Relaxed point defects in Ca2TeSe (R-3m)

Each is one defect in a periodic cell, named by the atoms that it adds and removes. Nearby atoms may have rearranged, and its site needn't be the most stable one. Unless it was free, the lattice is the bulk crystal's, which may come from another functional.

One Se vacancy (Ca32Se15Te16), relaxed in r2SCAN+rVV10:
63
Lattice="8.6549 -4.9969 -7.0943 0 9.9938 -7.0943 17.3098 9.9938 -7.0943" pbc="T T T"
Ca 21.639 12.493 -19.39
Ca 19.479 11.246 -16.093
Ca 23.807 11.245 -16.074
Ca 21.642 14.995 -16.074
Te 15.153 8.748 -14.204
Te 19.467 8.748 -14.204
Te 17.31 12.485 -14.204
Ca 8.655 2.499 -12.297
Ca 12.98 2.5 -12.296
Ca 17.31 2.505 -12.284
Ca 6.492 6.246 -12.297
Ca 10.818 6.246 -12.297
Ca 15.144 6.252 -12.303
Ca 19.475 6.252 -12.303
Ca 8.655 9.991 -12.296
Ca 12.987 9.989 -12.303
Ca 17.31 9.994 -12.304
Ca 10.824 13.738 -12.284
Ca 15.152 13.74 -12.303
Se 6.493 3.749 -10.638
Se 10.817 3.749 -10.638
Se 15.141 3.756 -10.641
Se 19.478 3.756 -10.641
Se 8.655 7.493 -10.638
Se 12.982 7.495 -10.641
Se 17.31 7.498 -10.645
Se 10.823 11.235 -10.641
Se 15.148 11.242 -10.645
Se 19.472 11.242 -10.645
Se 12.992 14.991 -10.641
Ca 10.812 1.251 -8.98
Ca 15.14 1.252 -8.999
Ca 8.655 4.997 -8.979
Ca 12.978 5.001 -8.98
Ca 17.31 4.999 -8.987
Ca 6.49 8.738 -8.98
Ca 10.82 8.738 -8.98
Ca 15.147 8.745 -8.985
Ca 19.473 8.745 -8.985
Ca 8.655 12.486 -8.999
Ca 12.984 12.491 -8.987
Ca 17.31 12.491 -8.985
Te 6.492 -1.25 -7.094
Te 10.818 -1.25 -7.094
Te 4.327 2.498 -7.094
Te 8.655 2.506 -7.079
Te 12.982 2.498 -7.094
Te 2.163 6.247 -7.094
Te 6.498 6.242 -7.079
Te 10.812 6.242 -7.079
Te 15.147 6.247 -7.094
Te 4.326 9.994 -7.094
Te 8.655 9.994 -7.094
Te 12.984 9.994 -7.094
Ca 4.323 -0.005 -5.209
Ca 2.157 3.746 -5.209
Ca 6.486 3.744 -5.19
Se 4.327 -2.498 -3.547
Se 6.487 1.241 -3.547
Se 0 4.997 -3.547
Se 4.318 4.997 -3.547
Ca 4.325 2.497 -1.892
Te 0 0 0
